Relaxed surfaces of NiPdB2O6 (R-3)

Miller indices refer to the conventional cell with roughly a = 4.6 Å, c = 14.4 Å. A slab's termination, or an adsorbate's site, needn't be the most stable one. Unless it was free, the lattice is the bulk crystal's, which may come from another functional.

A (01-12) slab (12 B, 6 Ni, 36 O and 6 Pd atoms), relaxed in r2SCAN+U:
60
Lattice="5.5308 0 0 0 9.259 0 0 0 24.7572" pbc="T T F"
O 0.912 3.469 7.245
O 0.912 8.099 7.246
B 0.967 2.189 7.67
B 0.967 6.818 7.67
O 2.094 1.35 7.857
O 2.094 5.979 7.857
O 5.341 1.519 8.052
O 5.341 6.149 8.052
Pd 0.843 0.027 8.851
Ni 3.605 2.289 8.906
Pd 0.843 4.657 8.851
Ni 3.605 6.919 8.907
O 4.617 3.888 9.586
O 4.617 8.518 9.586
O 1.887 3.12 9.688
O 1.887 7.749 9.688
O 1.173 1.013 10.591
O 4.024 1.333 10.634
B 1.214 2.374 10.634
B 4.074 4.585 10.649
O 1.173 5.642 10.591
O 4.024 5.962 10.634
B 1.214 7.004 10.634
B 4.074 9.215 10.649
O 0.631 3.033 11.688
O 3.48 3.929 11.693
O 0.631 7.662 11.688
O 3.48 8.558 11.693
Ni 1.656 0 12.379
Pd 4.421 2.315 12.379
Ni 1.656 4.629 12.379
Pd 4.421 6.944 12.379
O 5.363 0.701 13.064
O 2.681 1.597 13.069
O 5.363 5.33 13.064
O 2.681 6.226 13.069
B 4.769 0.044 14.108
B 2.097 2.255 14.123
O 4.818 3.297 14.123
B 4.769 4.674 14.108
B 2.097 6.885 14.123
O 4.818 7.926 14.123
O 2.138 3.617 14.166
O 2.138 8.246 14.166
O 1.424 1.51 15.07
O 1.425 6.139 15.07
O 4.225 0.741 15.172
O 4.225 5.371 15.172
Ni 5.237 2.34 15.851
Pd 2.468 4.602 15.906
Ni 5.237 6.97 15.851
Pd 2.468 9.232 15.906
O 3.501 3.11 16.705
O 3.502 7.74 16.705
O 1.218 3.28 16.9
O 1.218 7.909 16.9
B 2.345 2.441 17.087
B 2.345 7.07 17.087
O 2.399 1.16 17.512
O 2.4 5.79 17.512

A (0001) slab (12 B, 6 Ni, 36 O and 6 Pd atoms), relaxed in r2SCAN+U:
60
Lattice="4.6295 0 0 0 8.0185 0 0 0 28.8063" pbc="T T F"
Ni 2.325 4.036 7.69
O 3.268 2.552 8.306
O 0.566 3.876 8.275
O 3.089 5.59 8.321
O 0.745 1.479 8.389
B 0.02 2.592 8.39
O 0.943 6.612 8.372
B 2.289 6.752 8.43
O 2.964 7.911 8.435
Pd 2.301 1.318 9.57
Pd 0.018 5.361 9.567
B 0.007 0.001 10.688
O 1.38 0.013 10.74
O 3.928 1.166 10.746
O 1.607 2.835 10.73
B 2.307 4.007 10.742
O 3.674 4.005 10.733
O 1.637 5.21 10.731
O 3.978 6.813 10.746
Ni 4.621 2.667 11.979
Ni 2.323 6.687 11.987
O 3.01 0.152 13.229
O 0.94 1.324 13.226
O 2.987 2.53 13.224
O 0.697 4.163 13.223
O 3.258 5.334 13.225
O 0.679 6.541 13.228
B 2.312 1.335 13.26
B 0.002 5.346 13.26
Pd 0 0 14.403
Pd 2.315 4.009 14.403
B 4.627 2.672 15.547
B 2.317 6.683 15.547
O 3.95 1.477 15.58
O 1.371 2.685 15.583
O 3.932 3.855 15.584
O 1.642 5.488 15.583
O 3.689 6.694 15.581
O 1.619 7.866 15.578
Ni 2.306 1.331 16.82
Ni 0.008 5.351 16.828
O 0.651 1.205 18.061
O 2.992 2.808 18.076
O 0.955 4.013 18.074
B 2.322 4.011 18.065
O 3.022 5.183 18.077
O 0.701 6.852 18.061
O 3.249 8.005 18.067
B 4.622 8.017 18.119
Pd 4.611 2.658 19.24
Pd 2.328 6.7 19.237
O 1.665 0.107 20.372
B 2.34 1.266 20.377
O 3.686 1.406 20.436
B 4.61 5.427 20.418
O 3.884 6.539 20.418
O 1.54 2.428 20.486
O 4.063 4.142 20.532
O 1.361 5.466 20.501
Ni 2.304 3.982 21.117

A (10-14) slab (16 B, 8 Ni, 48 O and 8 Pd atoms), relaxed in r2SCAN+U:
80
Lattice="8.5706 0 0 -3.5692 7.792 0 0 0 24.0079" pbc="T T F"
O 1.264 0.031 7.212
O 5.97 0.768 7.192
O 3.764 3.927 7.212
O -0.1 4.664 7.192
O 6.317 3.015 7.845
O 0.248 6.911 7.845
B 5.579 1.819 7.901
O 1.853 2.678 7.884
B -0.49 5.715 7.901
O 4.354 6.574 7.884
Pd 2.844 0.882 8.002
Ni -0.185 2.918 8.042
B 2.634 3.816 7.96
Pd 5.345 4.778 8.002
Ni 2.316 6.814 8.042
B -3.436 7.712 7.96
O -0.258 0.988 8.768
O 4.487 1.786 8.768
O 2.243 4.884 8.768
O -1.582 5.682 8.768
O 2.231 0.501 9.86
O -0.02 3.589 9.927
O 4.732 4.397 9.86
O 2.48 7.485 9.927
Pd 7.682 0.586 10.639
B 1.836 1.591 10.613
Ni 4.638 2.506 10.642
O 2.589 2.73 10.619
Pd 1.612 4.482 10.639
B 4.336 5.487 10.613
Ni -1.432 6.402 10.642
O 5.09 6.626 10.619
O 6.69 2.331 10.668
B -1.129 3.479 10.727
O 0.62 6.227 10.668
B 1.372 7.375 10.727
O 0.747 1.448 11.429
O 3.248 5.344 11.429
O 4.533 0.64 11.497
O -1.537 4.536 11.497
O 7.061 0.169 12.511
O 0.991 4.065 12.511
O 4.777 3.258 12.579
O -1.292 7.154 12.579
B 6.654 1.226 13.281
O 7.405 2.375 13.34
B 0.584 5.122 13.281
O 1.335 6.271 13.34
Pd 3.912 0.224 13.369
O 2.935 1.976 13.389
Ni 0.886 2.199 13.366
B 3.689 3.115 13.395
Pd 6.413 4.12 13.369
O 5.436 5.872 13.389
Ni 3.387 6.095 13.366
B -2.381 7.011 13.395
O 0.793 0.308 14.148
O 5.545 1.117 14.081
O 3.293 4.204 14.148
O -0.525 5.013 14.081
O 1.037 2.919 15.239
O 5.782 3.717 15.24
O 3.538 6.815 15.239
O -0.288 7.613 15.24
B 2.891 0.89 16.048
Ni 5.709 1.788 15.966
Pd 2.68 3.824 16.006
B 5.391 4.786 16.048
Ni -0.361 5.684 15.966
Pd -3.39 7.72 16.006
O 3.671 2.028 16.124
B -0.055 2.887 16.106
O -2.399 5.924 16.124
B 2.446 6.783 16.106
O 7.778 1.691 16.162
O 1.708 5.587 16.162
O 5.624 0.042 16.816
O 1.76 0.779 16.796
O -0.446 3.938 16.816
O 4.261 4.675 16.796

A (10-17) slab (12 B, 6 Ni, 36 O and 6 Pd atoms), relaxed in r2SCAN+U with the first 23 atoms held:
60
Lattice="4.6295 0 0 2.3147 10.5338 0 0 0 25.4452" pbc="T T F"
O 5.326 8.021 10.826
Ni 4.629 0.296 10.88
O 1.618 3.105 10.933
O 3.257 9.061 11.364
B 4.629 9.056 11.4
O 3.953 4.554 11.683
Pd 2.315 7.343 11.801
O 5.306 10.132 11.919
O 1.373 5.626 12.238
B 4.629 5.631 12.202
O 0.697 1.047 12.669
Ni 2.315 3.856 12.723
O 3.933 6.665 12.776
O 3.257 2.087 13.207
B 4.629 2.082 13.243
O 6.268 8.114 13.526
Pd 2.315 0.37 13.644
O 5.306 3.159 13.762
B 2.315 9.191 14.045
O 3.688 9.186 14.081
O 3.012 4.608 14.512
Ni 4.629 7.417 14.566
O 6.247 10.226 14.619
O 0.798 0.806 7.06
O 3.308 1.751 7.496
B 4.682 1.762 7.604
Ni 2.35 3.33 7.658
O 6.21 7.816 8.036
Pd 2.325 0.054 8.092
O 5.216 2.962 8.146
O 3.658 8.874 8.415
B 2.258 8.877 8.483
O 3.063 4.529 8.915
Ni 4.675 7.308 9.092
O 6.285 9.989 9.065
O 5.58 5.487 9.434
B 2.315 5.546 9.513
O 1.607 0.969 9.904
Pd 4.631 3.766 9.96
O 3.012 6.565 10.08
B 2.286 2.025 10.396
O 3.666 2.052 10.358
B 2.291 5.607 15.099
O 5.557 5.639 15.056
O 1.632 1.133 15.383
Pd 4.646 3.916 15.537
O 2.986 6.722 15.564
B 2.305 2.221 15.944
O 3.69 2.192 16.009
Ni 4.63 0.437 16.332
O 5.324 8.238 16.29
O 1.609 3.251 16.464
B 4.717 9.338 16.888
O 3.328 9.356 16.959
O 4.038 4.752 17.198
Pd 2.344 7.56 17.241
O 5.451 10.357 17.361
O 1.403 5.933 17.743
B 4.66 5.873 17.669
O 3.926 6.93 18.172
